Relaxed structures: amorphous Ti62Hf21Si17 oxide

A learned potential made each cell by melting and quenching, and DFT then relaxed it at 0 K.

A cell of the glass, with its volume free (Hf7O68Si6Ti21), relaxed in r2SCAN+rVV10:
102
Lattice="10.5678 0 0 0 10.5678 0 0 0 10.5678" pbc="T T T"
O 7.186 0.686 0.209
O 9.583 2.424 0.196
O 8.572 7.039 0.175
O 4.458 2.057 0.291
Hf 1.729 4.854 0.255
Hf 10.215 8.36 0.33
O 10.249 10.556 0.501
O 7.677 4.597 0.645
Ti 4.902 8.312 0.61
O 4.039 9.929 0.647
Ti 2.187 10.113 0.623
Hf 5.65 3.893 0.709
O 3.841 4.857 0.747
O 10.149 4.949 0.851
Ti 5.622 0.668 1.031
O 6.403 9.085 1.373
Ti 0.201 1.688 1.47
O 1.884 0.849 1.707
O 1.476 8.664 1.653
O 1.279 3.364 1.816
Ti 8.653 5.691 1.837
O 6.249 2.371 1.902
O 4.351 7.404 1.945
O 2.032 6.076 1.997
O 10.166 7.159 2.076
O 5.73 5.038 2.455
Ti 4.066 5.605 2.635
O 7.577 7.032 2.59
Si 1.148 7.317 2.552
Si 7.26 8.598 2.673
O 8.622 9.485 2.705
O 5.268 0.262 2.845
O 9.83 1.584 2.894
O 3.347 3.977 3.341
O 8.467 4.621 3.345
Si 1.777 3.657 3.366
Ti 5.912 1.884 3.647
O 0.824 4.801 4.049
O 1.249 7.564 4.14
O 6.535 8.794 4.15
Hf 9.061 0.22 4.164
O 1.682 2.326 4.307
O 7.279 1.099 4.385
O 3.941 6.223 4.507
O 5.795 3.525 4.561
Ti 7.202 4.734 4.614
O 0.457 10.288 4.739
O 3.572 9.167 4.787
Ti 5.096 10.021 4.776
O 4.499 1.326 4.88
O 9.39 6.832 5.114
O 6.689 6.341 5.224
Ti 0.447 5.953 5.393
Ti 7.866 7.683 5.484
Ti 0.896 1.389 5.588
O 9.602 1.8 5.622
Hf 1.802 8.894 5.654
O 8.556 9.517 5.707
Hf 4.411 2.965 6.061
O 7.928 4.056 6.211
O 2.78 4.271 6.244
Ti 3.725 5.95 6.191
O 1.879 6.821 6.455
O 5.63 10.174 6.516
O 2.059 0.301 6.551
O 10.475 4.82 6.657
O 5.219 4.711 6.84
Ti 9.509 3.206 6.868
O 6.073 2.231 7.04
O 4.594 7.321 7.143
O 0.2 8.772 7.128
O 0.817 2.535 7.155
O 8.011 7.741 7.351
Ti 9.118 9.433 7.491
Si 6.071 0.7 7.66
O 2.587 8.85 7.677
O 3.488 2.457 7.82
Ti 6.707 4.25 7.925
Ti 1.952 3.766 8.023
O 7.595 0.264 8.081
O 10.226 0.347 8.208
Ti 1.444 10.268 8.24
O 8.724 2.761 8.468
O 2.576 5.518 8.614
O 8.313 5.294 8.68
Si 5.059 7.248 8.656
Ti 2.047 7.301 8.671
O 4.976 0.738 8.879
O 6.058 5.97 8.904
Ti 7.749 7.099 9.15
O 0.427 4.226 9.22
Si 3.693 1.824 9.372
O 6.131 3.443 9.362
O 6.109 8.258 9.436
O 8.932 8.948 9.359
O 2.462 0.668 9.524
Hf 8.829 0.845 9.7
O 3.781 7.479 9.682
O 1.287 9.069 9.721
O 2.52 3.144 9.765
Ti 9.278 4.17 9.982
O 0.868 6.782 10.033

A cell of the glass, with its volume free (Hf7O68Si6Ti21), relaxed in r2SCAN+rVV10:
102
Lattice="10.6119 0 0 0 10.6119 0 0 0 10.6119" pbc="T T T"
O 7.506 7.912 0.145
O 1.67 10.543 0.166
Si 6.078 4.733 0.309
Ti 2.084 8.563 0.266
O 1.552 4.537 0.36
O 4.986 6.191 0.405
Ti 9.348 7.739 0.534
Ti 10.235 0.011 0.646
O 4.612 3.89 0.707
Ti 3.259 5.405 0.758
Hf 6.829 9.903 0.833
O 2.865 1.934 1.027
O 0.24 1.825 1.136
O 9.561 6.019 1.156
O 8.853 9.521 1.342
O 7.525 1.106 1.389
O 3.42 8.372 1.41
Hf 0.005 3.796 1.489
O 5.015 0.376 1.625
O 6.949 5.203 1.629
O 0.689 8.372 1.643
Ti 4.653 2.232 1.826
O 8.748 3.363 2.278
Ti 1.586 1.31 2.523
Si 7.634 2.208 2.527
O 3.06 5.522 2.457
O 6.092 8.865 2.495
Ti 4.266 9.541 2.607
Ti 8.369 5.45 2.664
O 0.044 0.127 2.798
O 6.189 2.934 2.842
O 2.552 10.244 2.823
O 1.345 3.166 2.909
O 10.326 5.123 3.18
O 8 7.159 3.163
O 3.755 2.321 3.306
Ti 0.997 8.953 3.42
O 5.448 5.97 3.836
O 7.93 1.326 3.893
Ti 6.376 7.542 3.859
O 1.449 7.137 3.975
O 4.181 8.198 4.156
Hf 3.428 6.258 4.33
O 10.057 8.821 4.255
Ti 9.269 10.52 4.258
O 4.937 0.006 4.382
O 1.651 1.3 4.442
Si 0.459 5.867 4.389
O 7.794 4.853 4.535
Hf 2.451 3.125 4.652
Ti 6.081 4.14 4.827
O 1.691 4.946 4.894
O 7.652 9.796 5.057
Ti 6.408 0.695 5.207
O 4.121 4.318 5.153
O 1.967 9.45 5.237
O 6.142 2.469 5.514
O 9.977 6.106 5.516
O 9.999 0.644 5.623
O 6.879 7.416 5.644
Ti 3.756 9.668 5.623
Ti 8.301 5.97 6.213
Hf 1.308 0.486 6.329
O 3.281 6.375 6.38
O 6.168 5.024 6.516
O 1.781 2.545 6.563
O 3.346 0.38 6.79
Ti 7.434 8.887 6.794
O 6.069 10.484 6.853
O 4.123 8.594 7.04
O 8.873 7.73 7.056
Ti 4.468 5.145 7.167
O 8.595 4.948 7.613
O 0.675 9.837 7.699
O 3.777 3.627 7.94
O 8.607 10.033 7.874
Si 2.205 3.204 7.995
O 1.027 7.21 7.983
Ti 2.898 7.459 8.034
O 1.345 4.545 8.096
O 8.058 2.193 8.213
O 6.36 8.227 8.176
Ti 10.219 8.507 8.215
O 4.305 6.347 8.594
Hf 4.874 9.958 8.577
Si 8.147 0.694 8.817
O 1.811 2.091 9.115
Ti 8.114 3.835 9.129
O 3.01 8.929 9.171
O 9.6 6.962 9.444
O 6.751 0.159 9.502
O 6.77 5.473 9.534
Hf 0.473 5.587 9.472
O 4.016 0.814 9.582
Ti 6.056 7.29 9.755
O 9.312 0.775 9.954
O 9.72 4.051 10.037
O 10.469 9.028 10.071
Si 2.6 1.181 10.213
O 2.121 6.761 10.254
O 5.285 8.919 10.334
O 6.922 3.339 10.452

A cell of the glass, with its volume free (Hf7O66Si5Ti21), relaxed in r2SCAN+rVV10:
99
Lattice="10.3916 0 0 0 10.3916 0 0 0 10.3916" pbc="T T T"
O 0.79 1.41 0.281
O 8.083 5.799 0.516
O 0.135 6.921 0.626
O 5.629 5.175 0.678
Ti 3.015 7.813 0.674
O 4.203 1.222 0.943
O 8.598 1.765 0.868
Ti 9.902 5.197 0.875
Hf 5.37 9.601 1.137
O 2.883 5.928 1.204
O 6.314 2.643 1.341
O 4.803 7.642 1.382
Ti 6.557 6.845 1.453
O 7.158 8.491 1.545
O 10.005 9.351 1.457
O 3.342 9.458 1.83
Hf 10.136 0.888 1.941
Si 0.084 7.894 1.935
O 9.138 4.116 2.188
O 3.835 3.725 2.285
O 1.654 7.928 2.415
Ti 7.74 2.921 2.514
Ti 4.651 2.122 2.589
O 0.937 2.364 2.598
O 0.87 5.19 2.624
O 5.956 0.296 2.755
Ti 2.693 5.073 2.905
O 9.502 7.177 3.074
O 8.517 1.484 3.32
O 6.311 6.47 3.277
Ti 2.569 9.324 3.472
O 1.083 0.083 3.599
O 3.429 1.338 3.648
O 6.105 2.562 3.836
O 3.651 6.342 3.869
Ti 7.203 0.222 4.095
Ti 1.751 2.115 4.134
O 7.846 4.142 4.089
Hf 9.772 5.05 4.08
O 9.062 9.715 4.12
Si 5.189 6.281 4.438
Ti 8.428 7.998 4.541
O 4.085 9.255 4.539
O 2.569 3.834 4.557
O 6.794 8.821 4.576
O 0.02 3.297 4.808
Si 6.551 3.699 4.955
O 5.365 4.779 5.042
O 1.666 8.504 5.128
O 8.459 6.237 5.22
O 0.815 5.949 5.402
Hf 0.261 9.978 5.541
O 6.249 0.492 5.649
O 1.299 1.356 5.785
O 5.363 7.191 5.781
Ti 5.153 9.212 5.942
O 9.36 8.329 6.161
O 6.915 3.071 6.349
Ti 1.885 7.046 6.325
O 9.249 0.931 6.393
Ti 2.963 4.05 6.363
Ti 10.373 2.91 6.605
O 4.198 2.89 6.713
O 3.29 5.809 6.807
O 9.519 4.408 7.044
Hf 9.118 6.376 7.139
O 4.376 0.12 7.206
Hf 5.713 1.726 7.219
O 3.56 8.247 7.22
O 1.577 3.473 7.449
O 6.387 8.678 7.591
O 1.113 9.608 7.55
O 7.223 5.914 7.775
O 0.721 6.996 7.796
Hf 5.047 6.856 7.894
Si 8.995 0.885 7.989
O 7.475 1.3 8.264
O 10.067 2.038 8.413
Ti 3.062 9.699 8.388
O 5.095 4.948 8.683
O 8.912 7.597 8.842
Ti 0.252 8.561 8.826
O 9.184 9.933 8.856
O 2.731 1.163 8.995
Ti 7.363 8.731 9.098
O 5.277 2.083 9.212
Ti 1.149 2.608 9.481
O 7.589 3.522 9.468
Ti 6.911 5.14 9.464
O 3.621 6.745 9.495
O 6.312 7.324 9.688
O 1.754 8.722 9.849
O 4.16 9.273 9.769
Si 3.838 1.917 9.914
O 3.058 3.367 10.04
O 0.337 4.167 10.088
O 6.717 10.28 10.142
Ti 7.132 1.867 10.197
Ti 4.013 5.07 10.292

A cell of the glass, with its volume free (Hf7O66Si6Ti20), relaxed in r2SCAN+rVV10:
99
Lattice="10.4715 0 0 0 10.4715 0 0 0 10.4715" pbc="T T T"
Ti 1.227 8.192 0.001
Si 8.519 4.632 0.057
Si 6.821 9.878 0.109
O 6.465 8.282 0.258
O 0.047 1.442 0.392
Ti 3.67 9.874 0.381
O 9.985 8.148 0.524
O 8.264 6.153 0.585
Ti 0.745 3.289 0.743
O 5.825 4.736 0.773
Hf 2.928 5.569 0.879
O 1.894 9.789 1.005
Si 4.434 2.589 1.206
O 8.22 3.727 1.393
O 3.845 1.105 1.525
O 4.485 6.737 1.518
Si 9.035 7.247 1.49
O 6.947 0.049 1.566
O 1.855 7.261 1.65
O 3.611 3.794 1.92
O 1.241 4.764 1.921
O 4.581 9.274 1.867
O 5.832 2.434 2.04
Ti 5.845 7.747 1.969
Ti 0.932 0.431 2.299
Ti 6.67 4.231 2.257
O 8.034 8.155 2.342
O 1.198 2.289 2.483
O 9.884 6.557 2.679
O 9.787 10.399 2.785
Hf 5.457 0.4 2.891
O 6.497 6.038 3.049
Ti 1.139 6.363 3.104
O 2.898 5.618 3.523
O 6.254 8.961 3.622
Hf 2.241 3.628 3.673
O 1.906 10.369 3.71
O 7.383 0.997 3.785
Hf 8.32 9.536 3.856
O 8.247 4.325 4.027
O 5.983 3.705 4.128
O 3.664 2.242 4.304
O 0.512 4.595 4.317
Ti 7.516 2.57 4.605
Ti 6.68 5.578 4.846
O 4.231 7.668 4.838
O 4.646 10.388 4.819
O 1.367 7.147 4.872
O 9.76 8.832 5.111
Hf 2.777 0.594 5.322
Ti 9.569 4.618 5.359
Ti 3.285 6.21 5.375
Ti 5.493 8.81 5.473
O 1.219 2.004 5.599
O 2.838 4.288 5.639
O 5.032 5.353 5.676
O 9.362 6.389 5.663
O 6.839 7.206 5.698
Hf 4.618 3.311 5.819
Si 0.043 7.579 5.767
O 7.251 9.82 5.768
O 8.966 2.707 5.909
O 6.461 2.249 5.981
O 7.583 4.806 6.51
Ti 0.113 2.334 6.946
O 2.197 9.954 6.888
O 3.937 1.66 6.979
O 0.19 4.248 7.117
O 3.174 6.73 7.197
O 9.401 0.336 7.3
O 0.516 7.314 7.31
O 5.07 8.693 7.335
Ti 7.559 6.673 7.46
Ti 7.793 10.101 7.466
Hf 7.52 3.025 7.638
O 5.423 3.504 7.88
O 7.962 8.335 7.885
O 6.625 1.168 8.103
Si 1.877 0.069 8.336
O 1.035 1.485 8.308
Ti 0.276 5.797 8.352
O 5.985 6.307 8.411
Ti 4.285 7.392 8.382
O 9.02 6.045 8.476
Ti 4.838 1.483 8.596
O 9.16 2.354 8.629
O 3.187 0.503 9.216
O 0.767 9.66 9.171
Ti 9.788 0.769 9.373
O 7.435 4.198 9.359
Ti 5.459 4.668 9.416
O 3.928 5.618 9.552
O 8.153 10.274 9.682
O 1.369 6.435 9.779
O 3.295 8.362 9.77
O 5.409 0.004 9.921
O 4.708 2.769 10.067
O 10.065 4.381 10.121
O 2.123 3.642 10.297

A cell of the glass, with its volume free (Hf7O68Si6Ti21), relaxed in r2SCAN+rVV10:
102
Lattice="10.8258 0 0 0 10.8258 0 0 0 10.8258" pbc="T T T"
O 4.361 9.346 0.067
O 7.333 1.98 0.167
O 6.84 7.763 0.164
Ti 3.279 5.03 0.507
O 2.208 1.098 0.636
Ti 6.411 3.85 0.748
O 0.321 3.08 0.797
O 2.883 7.124 0.92
O 7.345 5.328 0.993
Ti 0.924 6.902 1.068
O 4.712 4.389 1.316
Si 3.656 8.552 1.291
O 7.245 10.215 1.443
O 10.635 10.677 1.395
O 10.246 5.395 1.725
Ti 6.619 8.569 1.651
O 1.86 5.024 1.832
Ti 6.775 1.1 1.854
O 4.996 1.212 1.943
O 2.489 9.449 1.942
Ti 1.54 0.186 1.978
Si 0.482 4.141 1.96
O 7.046 3.008 2.3
Ti 8.488 5.852 2.269
O 4.9 8.263 2.279
O 0.258 7.668 2.597
O 7.774 7.547 2.816
O 2.265 1.43 3.275
O 0.318 3.427 3.397
Ti 4.117 1.487 3.584
O 8.029 4.933 3.628
O 7.282 0.932 3.665
O 0.853 10.312 3.906
O 5.112 2.977 4.088
O 5.369 6.237 4.126
Ti 0.911 8.497 4.073
O 4.407 10.638 4.215
O 2.625 7.864 4.325
Hf 7.265 2.999 4.379
Ti 6.815 7.258 4.456
O 6.245 8.982 4.817
Si 10.524 3.656 4.883
Ti 3.778 6.572 4.921
O 8.809 9.892 4.935
O 9.166 2.831 5.008
Hf 1.585 0.854 5.23
O 3.181 4.961 5.173
O 10.541 5.213 5.192
Ti 7.164 10.636 5.254
O 3.307 1.905 5.482
O 10.672 8.123 5.49
O 7.832 6.652 5.704
Ti 4.344 9.551 5.689
O 6.652 1.567 5.889
O 0.772 2.859 5.942
Hf 4.415 3.534 5.941
O 6.535 4.073 5.976
O 2.589 10.173 6.138
Hf 9.713 6.537 6.417
O 4.424 7.585 6.388
O 0.17 0.123 6.591
Ti 9.521 9.758 6.588
O 5.398 10.458 6.718
O 7.963 10.662 7.103
Si 1.398 3.054 7.478
O 2.787 3.857 7.481
O 4.867 5.058 7.483
O 8.92 8.188 7.488
Ti 6.365 1.104 7.723
O 8.915 5.005 7.653
O 5.067 2.53 7.753
Hf 6.99 4.4 7.906
O 0.289 6.196 7.881
Ti 1.672 10.362 7.949
O 1.809 1.573 8.027
O 0.673 8.849 8.033
Ti 4.709 6.829 8.222
O 7.727 2.298 8.394
O 6.655 6.332 8.457
O 2.923 7.336 8.565
O 3.337 10.059 8.628
O 0.399 3.529 8.655
O 5.559 8.494 8.754
Ti 4.155 3.878 8.93
Ti 1.201 7.343 8.977
Hf 7.76 7.919 9.192
O 5.748 0.219 9.254
Ti 10.008 5.146 9.271
Si 4.732 9.787 9.375
O 0.896 10.771 9.623
O 5.945 3.865 9.699
O 4.135 5.634 9.79
O 9.148 6.605 9.841
Si 8.484 2.285 9.874
O 8.771 9.52 9.925
O 9.789 1.348 9.996
O 8.853 3.869 10.031
Hf 1.008 1.983 10.114
O 2.876 3.492 10.242
O 0.885 5.84 10.29
Ti 10.333 10.021 10.571
O 0.536 8.293 10.71

A cell of the glass, with its volume free (Hf7O66Si5Ti21), relaxed in r2SCAN+rVV10:
99
Lattice="10.7112 0 0 0 10.7112 0 0 0 10.7112" pbc="T T T"
Si 8.476 2.624 0.033
Ti 3.231 2.919 0.209
Si 8.351 7.291 0.292
O 0.101 5.512 0.503
O 6.962 8.135 0.515
Ti 4.057 10.707 0.56
O 5.571 5.747 0.726
O 2.334 9.773 0.668
Hf 7.132 10.363 0.762
Ti 1.116 0.597 1.011
O 8.306 1.274 0.961
O 2.396 4.339 1.127
O 9.292 3.463 1.173
Ti 0.501 3.888 1.167
O 5.555 0.777 1.447
O 1.151 7.5 1.432
O 2.958 1.251 1.464
O 4.538 3.219 1.491
O 4.543 9.029 1.484
O 8.866 6.727 1.725
Ti 5.526 7.421 1.68
Ti 2.687 8.382 2.036
O 3.709 6.72 2.148
O 0.087 10.411 2.111
Ti 10.553 6.42 2.34
O 7.945 9.553 2.292
O 0.472 2.246 2.403
Ti 3.83 4.821 2.395
Ti 9.12 2.226 2.912
O 0.321 4.737 2.867
Hf 5.584 2.181 3.024
O 7.442 2.833 3.188
O 6.226 7.281 3.246
O 5.47 4.546 3.256
Hf 9.509 9.625 3.407
O 10.38 7.799 3.584
O 2.208 8.969 3.59
O 2.759 4.1 3.719
O 5.954 0.434 4.023
O 8.844 0.757 4.033
Ti 0.97 3.118 4.185
O 1.773 6.536 4.345
O 9.717 3.144 4.392
O 7.992 5.428 4.403
Ti 6.17 5.796 4.468
O 4.512 2.454 4.7
Ti 1.083 8.038 4.935
O 4.338 6.163 4.968
O 8.189 9.089 5.041
O 1.226 1.523 5.108
O 0.004 9.778 5.162
Ti 2.831 5.314 5.313
Hf 7.248 0.263 5.384
Ti 8.071 3.865 5.397
O 1.085 4.231 5.565
O 6.248 4.436 5.852
O 7.117 2.188 5.967
O 10.311 6.977 6.009
Ti 5.169 2.897 6.233
Ti 8.657 7.782 6.194
Ti 0.926 0.173 6.256
O 2.005 9.081 6.348
O 6.858 7.013 6.351
O 3.769 4.186 6.714
O 8.974 4.429 6.791
O 2.081 6.139 6.998
Hf 0.087 5.18 7.113
O 6.595 10.349 7.201
O 4.592 1.547 7.398
O 4.298 7.356 7.428
O 10.287 0.454 7.594
Si 5.895 7.121 7.643
O 9.046 8.708 7.638
O 1.965 1.022 7.795
Ti 2.652 8.376 7.934
O 0.792 3.504 8.136
Si 3.498 0.774 8.259
Hf 3.582 5.437 8.28
O 3.605 9.837 8.353
O 5.707 5.666 8.452
O 6.49 8.194 8.657
Si 6.644 9.814 8.698
O 10.54 6.108 8.77
O 0.91 8.784 8.759
Ti 0.343 1.974 8.852
Ti 9.926 9.758 8.929
O 9.355 2.423 9.417
O 2.645 6.949 9.416
O 8.047 10.225 9.517
O 3.907 3.996 9.615
O 3.605 1.255 9.824
O 5.635 10.291 9.919
O 0.135 0.234 10.137
Ti 6.46 4.999 10.106
O 7.938 5.995 10.078
Hf 0.725 7.167 10.081
O 7.036 3.284 10.38
O 9.565 8.199 10.363
O 1.224 2.457 10.607
